Relaxed structures from a DFT study of an O vacancy in a stack of orthorhombic Hf0.5Zr0.5O2 between TiN(111) electrodes with 5.6 more O per nm²

They can include metastable forms and reference structures, such as a clean host or a free molecule. Learned potentials proposed many of the starting structures, and made any amorphous part.

A periodic cell (Hf36N60O161Ti80Zr36), relaxed in r2SCAN:
373
Lattice="15.1531 0 0 0 10.5307 0 -0.4786 1.3889 25.1728" pbc="T T T"
Ti 1.731 2.502 0.027
Ti 7.707 2.52 0.013
Ti 4.68 2.57 0.017
Ti 9.194 5.096 0.034
Ti 6.166 5.197 -0.002
Ti 12.298 5.246 0.017
Ti 1.706 7.783 0.043
Ti 4.66 7.844 0.014
Ti 7.741 7.801 0.006
Ti 10.738 7.816 0.023
Ti 9.197 10.349 0.035
Ti 3.179 10.37 0.048
Ti 3.215 5.127 0.072
N 12.258 3.458 1.001
N 1.674 0.776 1.129
N 4.694 0.79 1.119
N 7.706 0.78 1.128
N 10.725 0.774 1.098
N 13.783 0.841 1.054
N 0.192 3.441 1.074
N 6.202 3.435 1.114
N 1.657 6.035 1.117
N 7.708 6.046 1.122
N 10.754 6.02 1.075
N 4.699 6.075 1.142
N 13.788 6.09 1.118
N 0.141 8.707 1.071
N 6.208 8.698 1.109
N 12.28 8.723 1.081
N 3.199 3.403 1.168
N 9.196 3.378 1.162
N 9.227 8.644 1.157
N 3.184 8.666 1.173
Ti 13.798 4.321 2.245
Ti 0.128 1.669 2.277
Ti 3.171 1.666 2.307
Ti 6.205 1.678 2.307
Ti 9.234 1.654 2.301
Ti 12.286 1.695 2.253
Ti 1.672 4.299 2.295
Ti 4.71 4.293 2.333
Ti 7.698 4.284 2.324
Ti 10.734 4.28 2.274
Ti 0.125 6.944 2.295
Ti 3.198 6.944 2.325
Ti 6.206 6.942 2.306
Ti 9.237 6.929 2.303
Ti 12.282 6.953 2.296
Ti 1.675 9.57 2.297
Ti 4.694 9.556 2.322
Ti 7.714 9.554 2.324
Ti 10.74 9.562 2.284
Ti 13.784 9.607 2.261
N 10.754 2.548 3.529
N 1.656 2.554 3.537
N 13.784 2.567 3.507
N 0.142 5.192 3.527
N 12.271 5.191 3.514
N 1.652 7.819 3.537
N 10.759 7.812 3.541
N 13.785 7.832 3.522
N 0.142 10.461 3.527
N 12.271 10.467 3.509
N 4.698 2.536 3.568
N 7.718 2.528 3.573
N 3.18 5.183 3.558
N 6.205 5.164 3.572
N 9.23 5.163 3.553
N 4.701 7.81 3.574
N 7.722 7.795 3.572
N 3.183 10.448 3.558
N 6.204 10.428 3.567
N 9.226 10.429 3.557
Ti 1.652 0.814 4.785
Ti 4.705 0.788 4.811
Ti 7.701 0.765 4.821
Ti 10.746 0.798 4.779
Ti 13.785 0.802 4.77
Ti 0.134 3.44 4.766
Ti 3.176 3.429 4.803
Ti 6.218 3.384 4.845
Ti 9.242 3.428 4.798
Ti 12.28 3.447 4.751
Ti 7.704 6.031 4.818
Ti 1.651 6.077 4.787
Ti 4.701 6.053 4.806
Ti 10.743 6.057 4.785
Ti 13.79 6.06 4.787
Ti 0.134 8.705 4.773
Ti 3.171 8.695 4.805
Ti 6.219 8.651 4.841
Ti 9.241 8.686 4.798
Ti 12.287 8.712 4.759
N 12.274 1.704 5.943
N 10.751 4.334 5.936
N 10.756 9.601 5.93
N 6.199 1.628 6.036
N 0.146 1.683 5.974
N 3.174 1.699 5.952
N 9.248 1.654 5.978
N 7.726 4.25 6.045
N 1.651 4.327 5.951
N 4.684 4.28 6.002
N 13.773 4.322 5.968
N 0.151 6.949 5.976
N 6.199 6.893 6.027
N 9.252 6.919 5.98
N 3.175 6.967 5.957
N 12.276 6.966 5.953
N 7.727 9.518 6.046
N 1.656 9.597 5.958
N 4.681 9.551 5.998
N 13.777 9.593 5.962
Ti 1.693 2.583 7.046
Ti 10.778 2.607 7.03
Ti 13.783 2.584 7.05
Ti 3.15 5.234 7.046
Ti 12.213 5.205 7.029
Ti 10.783 7.881 7.037
Ti 12.222 10.476 7.023
Ti 7.739 2.449 7.113
Ti 4.654 2.533 7.102
Ti 6.195 5.137 7.101
Ti 0.155 5.191 7.063
Ti 9.255 5.186 7.092
Ti 7.74 7.714 7.114
Ti 1.692 7.848 7.053
Ti 4.667 7.811 7.097
Ti 13.79 7.852 7.053
Ti 6.19 10.39 7.113
Ti 9.268 10.444 7.087
Ti 0.152 10.456 7.059
Ti 3.156 10.506 7.057
O 1.631 0.861 8.333
O 10.758 0.866 8.262
O 3.166 3.502 8.282
O 12.295 3.492 8.329
O 1.64 6.117 8.345
O 10.75 6.152 8.278
O 3.177 8.767 8.292
O 12.313 8.778 8.303
O 13.976 0.812 8.527
O 9.36 3.271 8.526
O -0.032 3.438 8.524
O 4.565 5.915 8.521
O 7.556 5.886 8.517
O 13.986 6.078 8.538
O 6.365 8.533 8.54
O 9.364 8.537 8.512
O -0.03 8.71 8.541
O 4.568 0.649 8.557
O 7.549 0.644 8.553
O 6.393 3.236 8.569
Hf 0.471 1.778 9.782
Hf 13.459 4.419 9.778
Hf 0.468 7.04 9.794
Hf 13.469 9.675 9.772
Hf 5.89 1.562 9.91
Hf 8.02 4.184 9.879
Hf 5.848 6.833 9.895
Hf 8.02 9.461 9.855
Hf 10.621 1.954 9.986
Hf 3.288 4.591 10.014
Hf 10.582 7.189 10.025
Hf 3.321 9.848 10.027
O 1.832 3.185 10.645
O 12.077 5.786 10.61
O 12.094 11.078 10.62
O 9.249 5.732 10.719
O 1.854 8.443 10.655
O 9.317 11.066 10.738
O 4.58 3.135 10.758
O 4.626 8.422 10.808
O 12.024 8.517 10.816
O 1.918 0.632 10.866
O 12.018 3.253 10.854
O 6.655 5.224 10.901
O 1.895 5.9 10.881
O 7.228 7.84 10.932
O 6.75 10.519 10.995
O 7.133 2.66 11.072
O 14.507 3.185 11.133
O 14.511 8.442 11.149
O 14.581 11.072 11.135
O 9.467 3.274 11.236
O 14.561 5.819 11.158
O 4.424 5.938 11.247
O 9.444 8.634 11.183
O 4.459 0.667 11.27
Zr 10.863 10.002 12.049
Zr 13.049 1.906 12.141
Zr 3.071 2.114 12.084
Zr 10.849 4.681 12.085
Zr 3.084 7.379 12.104
Zr 0.888 4.551 12.176
Zr 13.045 7.193 12.155
Zr 0.91 9.818 12.172
O 10.655 6.801 12.267
Zr 8.444 1.643 12.402
Zr 5.491 4.301 12.4
Zr 8.452 7.018 12.41
Zr 5.458 9.647 12.483
O 1.643 3.057 13.433
O 11.832 3.186 13.395
O 12.405 5.627 13.364
O 2.121 5.845 13.436
O 7.107 5.768 13.417
O 1.649 8.329 13.447
O 6.898 8.401 13.436
O 11.906 8.527 13.411
O 12.299 10.968 13.41
O 2.11 11.105 13.45
O 7.016 11.049 13.498
O 6.802 3.156 13.642
O 9.595 10.515 13.645
O 4.304 2.644 13.674
O 4.338 7.94 13.706
O 9.695 5.177 13.78
O 14.197 2.429 13.882
O -0.195 5.052 13.936
O 14.202 7.687 13.883
O -0.234 10.346 13.891
O 9.224 2.563 14.034
O 4.705 5.248 14.041
O 9.205 7.859 14.122
O 4.694 10.515 14.166
Hf 10.906 1.583 14.597
Hf 3.039 4.228 14.623
Hf 10.93 6.855 14.554
Hf 0.719 1.56 14.71
Hf 13.249 4.174 14.663
Hf 0.724 6.818 14.705
Hf 5.848 6.864 14.71
Hf 3.016 9.498 14.677
Hf 8.093 9.529 14.741
Hf 13.252 9.477 14.684
Hf 5.824 1.673 14.807
Hf 8.129 4.232 14.753
O 12.186 5.592 15.846
O 11.841 2.949 15.895
O 11.838 8.217 15.896
O 12.202 10.851 15.917
O 1.766 2.949 15.957
O 2.107 5.568 15.97
O 7.091 5.554 15.969
O 1.748 8.205 15.97
O 6.797 8.235 15.993
O 2.088 10.848 15.99
O 7.116 10.893 16.008
O 9.814 1.033 16.324
O 4.203 3.639 16.303
O 9.805 6.318 16.317
O 14.225 3.67 16.448
O 14.244 8.944 16.439
O 4.106 8.972 16.426
O -0.295 1.029 16.456
O 9.111 3.697 16.494
O -0.285 6.299 16.451
O 4.766 6.381 16.47
O 9.133 9.007 16.494
O 4.806 1.132 16.582
Zr 8.173 1.909 17.216
Zr 13.19 1.918 17.209
Zr 10.82 4.581 17.152
Zr 13.201 7.202 17.179
Zr 10.815 9.843 17.211
Zr 3.102 1.944 17.29
Zr 0.725 4.56 17.253
Zr 5.726 4.584 17.276
Zr 3.118 7.208 17.273
Zr 8.221 7.19 17.255
Zr 0.719 9.828 17.297
Zr 5.743 9.828 17.281
O 12.179 5.843 18.403
O 6.802 3.24 18.499
O 11.818 3.212 18.451
O 7.125 5.888 18.527
O 11.845 8.474 18.46
O 12.177 11.12 18.517
O 1.754 3.256 18.567
O 2.073 5.878 18.563
O 1.763 8.518 18.587
O 6.789 8.512 18.588
O 7.136 11.124 18.551
O 2.066 11.157 18.584
O 14.244 2.523 18.931
O 9.766 5.199 18.855
O 14.241 7.831 18.926
O 9.182 2.544 18.999
O 4.142 2.593 19.013
O -0.325 5.185 18.967
O 4.7 5.197 19.001
O 4.155 7.84 19.011
O 9.204 7.822 18.96
O -0.316 10.44 19.026
O 9.792 10.44 18.958
O 4.714 10.454 19.014
Hf 13.15 4.26 19.691
Hf 10.889 6.896 19.716
Hf 0.69 1.662 19.82
Hf 5.804 1.651 19.759
Hf 10.826 1.655 19.761
Hf 8.193 4.278 19.761
Hf 0.685 6.916 19.77
Hf 5.814 6.922 19.786
Hf 8.163 9.539 19.801
Hf 13.154 9.516 19.758
Hf 3.073 4.289 19.851
Hf 3.118 9.533 19.85
O 12.158 5.59 20.917
O 11.827 2.97 21.029
O 11.811 8.245 21.021
O 6.756 2.979 21.136
O 7.097 5.57 21.071
O 7.102 10.848 21.087
O 12.19 10.919 21.129
O 1.697 2.969 21.162
O 2.054 5.617 21.164
O 1.673 8.241 21.184
O 6.793 8.209 21.204
O 2.112 10.864 21.171
O 14.2 3.627 21.337
O 9.705 6.249 21.282
O 9.205 3.628 21.436
O -0.365 6.335 21.405
O 4.714 6.282 21.416
O 14.156 8.96 21.419
O 9.724 11.519 21.401
O 4.744 11.559 21.423
O 4.112 3.641 21.548
O 9.208 8.88 21.47
O -0.318 11.541 21.518
O 4.122 8.87 21.555
Zr 8.184 1.932 22.226
Zr 10.809 9.808 22.225
Zr 3.144 1.917 22.268
Zr 13.257 2.051 22.332
Zr 10.831 4.671 22.283
Zr 3.116 7.099 22.32
Zr 8.217 7.083 22.283
Zr 0.594 9.793 22.267
Zr 0.445 4.69 22.367
Zr 5.686 4.68 22.386
Zr 5.683 9.917 22.395
Zr 13.257 7.248 22.514
O 11.702 6.246 23.309
O 14.057 5.473 23.614
O 11.834 3.184 23.726
O 7.01 5.825 23.747
O 11.845 8.767 23.715
O -0.295 3.011 23.817
O 9.545 5.306 23.783
O -0.264 8.387 23.811
O 7.169 11.005 23.777
O 5.725 3.186 23.895
O 1.454 5.7 23.902
O 4.217 5.701 23.859
O 5.715 8.471 23.928
O 1.22 10.903 23.926
O 4.217 10.951 23.859
O 13.314 11.152 23.879
O 8.652 2.842 23.987
O 2.729 2.965 23.979
O 8.716 8.184 23.975
O 2.711 8.271 23.971
O 10.222 10.886 23.959
Ti 13.385 3.987 25.083
Ti -0.354 6.618 25.107
Ti 13.302 9.208 25.105
Ti -0.3 11.883 25.143
Ti 11.772 11.871 25.149
Ti 10.178 3.906 25.164
Ti 5.718 11.844 25.159

A periodic cell (Hf36N60O161Ti80Zr36, net moment 0.8 μB), relaxed in HSE06:
373
Lattice="15.1531 0 0 0 10.5307 0 -0.4786 1.3889 25.1728" pbc="T T T"
Ti 10.679 2.459 0.028
Ti 10.776 7.769 0.032
Ti 12.261 10.432 0.022
Ti 7.688 2.416 0.077
Ti 1.728 2.507 0.082
Ti 3.225 5.071 0.081
Ti 9.219 5.069 0.053
Ti 12.318 5.188 0.065
Ti 7.709 7.701 0.057
Ti 1.705 7.789 0.089
Ti 3.198 10.323 0.061
Ti 9.238 10.347 0.071
N 12.253 3.442 1.05
N 1.681 0.738 1.128
N 10.75 0.749 1.144
N 4.716 0.765 1.13
N 13.77 0.848 1.087
N 0.198 3.448 1.099
N 6.199 3.414 1.124
N 1.674 6.009 1.119
N 4.717 6.05 1.146
N 10.776 5.994 1.097
N 0.139 8.696 1.085
N 6.21 8.681 1.122
N 12.291 8.698 1.096
N 7.753 0.726 1.172
N 9.189 3.34 1.181
N 3.194 3.39 1.203
N 7.758 5.997 1.156
N 13.783 6.08 1.186
N 9.222 8.611 1.157
N 3.169 8.654 1.201
Ti 6.265 1.61 2.333
Ti 9.249 1.639 2.306
Ti 0.16 1.665 2.285
Ti 3.185 1.679 2.28
Ti 12.276 1.717 2.26
Ti 1.705 4.321 2.321
Ti 7.679 4.319 2.318
Ti 10.73 4.295 2.272
Ti 13.827 4.309 2.254
Ti 0.155 6.926 2.314
Ti 6.269 6.886 2.324
Ti 9.26 6.903 2.294
Ti 3.226 6.962 2.297
Ti 12.283 6.976 2.285
Ti 4.677 9.466 2.342
Ti 1.719 9.586 2.334
Ti 7.698 9.589 2.334
Ti 10.751 9.571 2.27
Ti 13.804 9.588 2.251
Ti 4.7 4.205 2.366
N 1.676 2.547 3.532
N 10.763 2.521 3.535
N 13.79 2.562 3.509
N 0.163 5.177 3.532
N 12.275 5.181 3.521
N 1.667 7.809 3.531
N 10.77 7.788 3.533
N 13.792 7.826 3.522
N 0.16 10.444 3.522
N 12.287 10.454 3.511
N 4.712 2.522 3.569
N 7.724 2.505 3.57
N 6.203 5.134 3.574
N 9.219 5.149 3.561
N 3.196 5.166 3.556
N 4.713 7.791 3.579
N 7.729 7.773 3.568
N 3.193 10.429 3.555
N 6.204 10.398 3.57
N 9.223 10.406 3.56
Ti 1.631 0.79 4.795
Ti 4.681 0.775 4.774
Ti 10.755 0.753 4.782
Ti 13.802 0.782 4.764
Ti 0.135 3.421 4.774
Ti 3.192 3.384 4.839
Ti 9.277 3.396 4.787
Ti 12.295 3.413 4.772
Ti 4.686 6.037 4.768
Ti 7.702 5.983 4.849
Ti 10.751 6.016 4.786
Ti 13.804 6.042 4.789
Ti 1.639 6.052 4.803
Ti 3.18 8.647 4.842
Ti 9.272 8.647 4.787
Ti 0.12 8.694 4.778
Ti 12.298 8.68 4.779
Ti 7.7 0.711 4.86
Ti 6.246 3.364 4.852
Ti 6.235 8.629 4.853
N 0.154 1.692 5.945
N 3.174 1.68 5.92
N 12.267 1.703 5.923
N 1.674 4.331 5.94
N 10.764 4.321 5.898
N 13.778 4.321 5.946
N 3.188 6.947 5.928
N 0.166 6.962 5.949
N 12.27 6.969 5.933
N 1.674 9.598 5.947
N 10.763 9.588 5.892
N 13.778 9.593 5.939
N 6.186 1.602 6.016
N 9.25 1.633 5.965
N 7.761 4.242 6.016
N 4.704 4.279 5.982
N 6.194 6.859 6.009
N 9.254 6.896 5.967
N 7.761 9.507 6.017
N 4.7 9.553 5.974
Ti 1.709 2.584 7.004
Ti 10.759 2.61 6.999
Ti 13.798 2.576 7.027
Ti 0.154 5.203 7.045
Ti 3.184 5.238 7.017
Ti 12.218 5.21 6.985
Ti 1.712 7.845 7.019
Ti 13.81 7.846 7.028
Ti 10.764 7.882 7.006
Ti 0.153 10.47 7.038
Ti 3.197 10.511 7.024
Ti 12.228 10.481 6.979
Ti 4.67 2.507 7.113
Ti 7.732 2.469 7.074
Ti 6.197 5.083 7.111
Ti 9.273 5.151 7.098
Ti 7.738 7.739 7.072
Ti 4.693 7.791 7.103
Ti 6.196 10.348 7.111
Ti 9.282 10.411 7.099
O 1.627 0.877 8.312
O 10.76 0.859 8.251
O 3.177 3.496 8.27
O 12.307 3.5 8.301
O 1.635 6.129 8.323
O 10.755 6.139 8.266
O 3.178 8.765 8.276
O 12.324 8.785 8.276
O 4.561 0.631 8.546
O 7.523 0.592 8.533
O 13.992 0.776 8.52
O 6.392 3.194 8.538
O 9.358 3.251 8.516
O -0.049 3.404 8.52
O 7.527 5.838 8.511
O 4.557 5.891 8.524
O 14.001 6.041 8.532
O 6.378 8.483 8.525
O 9.365 8.51 8.508
O -0.046 8.675 8.533
Hf 0.473 1.758 9.773
Hf 13.457 4.395 9.767
Hf 0.469 7.02 9.784
Hf 13.464 9.652 9.757
Hf 5.885 1.534 9.901
Hf 8.028 4.162 9.877
Hf 5.856 6.796 9.888
Hf 8.018 9.431 9.85
Hf 10.621 1.923 9.992
Hf 3.293 4.565 10.019
Hf 10.581 7.165 10.022
Hf 3.315 9.822 10.028
O 12.075 5.762 10.622
O 12.093 11.055 10.63
O 1.833 3.163 10.654
O 9.244 5.717 10.727
O 1.846 8.425 10.664
O 9.309 11.044 10.746
O 4.591 3.118 10.777
O 12.02 3.228 10.848
O 4.623 8.399 10.807
O 12.019 8.495 10.807
O 1.914 0.61 10.863
O 6.635 5.164 10.895
O 1.897 5.877 10.872
O 7.244 7.792 10.919
O 7.186 2.589 11.015
O 6.711 10.46 10.963
O 14.503 3.168 11.127
O 14.565 5.802 11.147
O 14.502 8.424 11.136
O 14.581 11.057 11.129
O 9.484 3.267 11.234
O 4.42 5.927 11.248
O 9.447 8.617 11.183
O 4.447 0.657 11.263
Zr 13.045 1.898 12.143
Zr 3.07 2.11 12.089
Zr 10.853 4.676 12.088
Zr 3.08 7.377 12.104
Zr 10.858 9.996 12.052
Zr 0.893 4.545 12.175
Zr 13.037 7.188 12.154
Zr 0.909 9.812 12.173
O 10.659 6.79 12.257
Zr 8.468 1.648 12.404
Zr 5.453 4.314 12.417
Zr 8.462 7.008 12.413
Zr 5.441 9.634 12.469
O 1.642 3.056 13.434
O 11.838 3.192 13.389
O 12.391 5.635 13.374
O 2.102 5.849 13.429
O 7.089 5.779 13.412
O 1.65 8.331 13.448
O 6.89 8.405 13.429
O 11.906 8.525 13.4
O 12.289 10.969 13.411
O 2.094 11.107 13.442
O 7.024 11.05 13.476
O 6.803 3.159 13.598
O 9.592 10.528 13.638
O 4.305 2.662 13.672
O 4.335 7.948 13.692
O 9.67 5.194 13.753
O 14.187 2.432 13.875
O -0.201 5.054 13.92
O 14.197 7.693 13.864
O -0.24 10.348 13.88
O 9.227 2.578 14.025
O 4.685 5.263 14.043
O 9.205 7.872 14.103
O 4.689 10.522 14.136
Hf 10.904 1.591 14.603
Hf 3.022 4.237 14.634
Hf 10.921 6.858 14.559
Hf 0.707 1.562 14.712
Hf 8.111 4.237 14.747
Hf 13.246 4.18 14.67
Hf 0.712 6.824 14.706
Hf 5.84 6.877 14.712
Hf 3.012 9.507 14.675
Hf 8.088 9.531 14.734
Hf 13.246 9.478 14.685
Hf 5.833 1.672 14.782
O 11.848 2.95 15.902
O 12.157 5.587 15.857
O 11.85 8.214 15.894
O 12.181 10.851 15.924
O 1.766 2.949 15.96
O 2.077 5.573 15.973
O 7.066 5.558 15.966
O 1.755 8.207 15.973
O 6.805 8.245 15.989
O 2.064 10.849 15.988
O 7.104 10.903 16.002
O 9.797 1.046 16.328
O 4.184 3.669 16.325
O 9.78 6.326 16.317
O 14.233 3.671 16.447
O 14.835 6.3 16.441
O 14.252 8.943 16.431
O 4.113 8.984 16.419
O 14.832 1.032 16.453
O 9.112 3.708 16.484
O 4.746 6.399 16.473
O 9.142 9.014 16.486
O 4.785 1.148 16.553
Zr 8.168 1.933 17.212
Zr 13.185 1.938 17.222
Zr 10.8 4.602 17.169
Zr 13.192 7.221 17.192
Zr 10.801 9.867 17.224
Zr 3.103 1.972 17.292
Zr 0.708 4.583 17.263
Zr 5.706 4.613 17.282
Zr 3.11 7.234 17.284
Zr 8.215 7.215 17.26
Zr 0.704 9.85 17.301
Zr 5.731 9.859 17.276
O 12.16 5.874 18.413
O 11.812 3.243 18.456
O 6.793 3.268 18.487
O 7.11 5.916 18.519
O 11.835 8.501 18.456
O 12.159 11.15 18.52
O 7.122 11.154 18.543
O 1.746 3.287 18.564
O 2.055 5.91 18.565
O 6.778 8.543 18.571
O 1.755 8.552 18.589
O 2.054 11.189 18.577
O 14.231 2.555 18.934
O 9.748 5.228 18.862
O 14.23 7.863 18.922
O 4.133 2.628 19.007
O 9.171 2.574 18.993
O -0.339 5.217 18.965
O 4.685 5.232 18.992
O 9.184 7.85 18.962
O 4.139 7.876 19.01
O -0.327 10.472 19.02
O 4.702 10.489 18.992
O 9.779 10.469 18.96
Hf 13.134 4.291 19.708
Hf 10.867 6.921 19.737
Hf 0.682 1.689 19.82
Hf 5.796 1.683 19.758
Hf 10.812 1.687 19.772
Hf 8.176 4.298 19.776
Hf 0.667 6.944 19.784
Hf 5.801 6.95 19.779
Hf 13.142 9.54 19.767
Hf 8.142 9.568 19.804
Hf 3.059 4.323 19.859
Hf 3.111 9.573 19.852
O 12.117 5.61 20.93
O 11.831 2.997 21.036
O 11.798 8.285 21.016
O 6.769 3.003 21.123
O 7.07 5.604 21.072
O 7.077 10.883 21.092
O 12.175 10.955 21.137
O 1.712 2.997 21.152
O 2.034 5.66 21.177
O 6.789 8.242 21.18
O 1.673 8.28 21.196
O 2.094 10.899 21.174
O 9.679 6.281 21.317
O 14.203 3.656 21.351
O 4.693 6.315 21.407
O -0.395 6.368 21.41
O 14.154 8.99 21.424
O 4.715 11.59 21.411
O 9.704 11.553 21.413
O 9.204 3.657 21.451
O 9.189 8.915 21.477
O -0.325 11.572 21.526
O 4.114 3.674 21.552
O 4.119 8.906 21.56
Zr 8.17 1.963 22.238
Zr 10.792 9.851 22.225
Zr 3.138 1.97 22.26
Zr 13.255 2.091 22.33
Zr 10.814 4.713 22.317
Zr 8.183 7.143 22.276
Zr 3.122 7.157 22.308
Zr 0.582 9.829 22.274
Zr 5.671 4.739 22.412
Zr 0.415 4.752 22.394
Zr 5.663 9.984 22.425
Zr 13.236 7.308 22.552
O 11.688 6.308 23.339
O 14.06 5.537 23.624
O 11.909 8.87 23.647
O 11.864 3.227 23.72
O 7.003 5.878 23.725
O -0.271 3.077 23.835
O 9.58 5.273 23.84
O 4.231 5.712 23.842
O -0.223 8.414 23.811
O 4.232 10.957 23.845
O 7.134 11.05 23.77
O 5.754 3.218 23.878
O 1.468 5.668 23.924
O 5.734 8.496 23.909
O 1.244 10.882 23.932
O 13.341 11.231 23.893
O 8.662 2.821 24.007
O 2.754 2.944 24.005
O 2.74 8.243 23.999
O 8.719 8.155 23.985
O 10.228 10.884 23.981
Ti 13.385 4.008 25.077
Ti -0.38 6.647 25.121
Ti 5.715 6.655 25.142
Ti 13.308 9.135 25.091
Ti -0.315 11.878 25.137
Ti 5.741 11.904 25.135
Ti 4.199 3.995 25.163
Ti 4.174 9.268 25.168
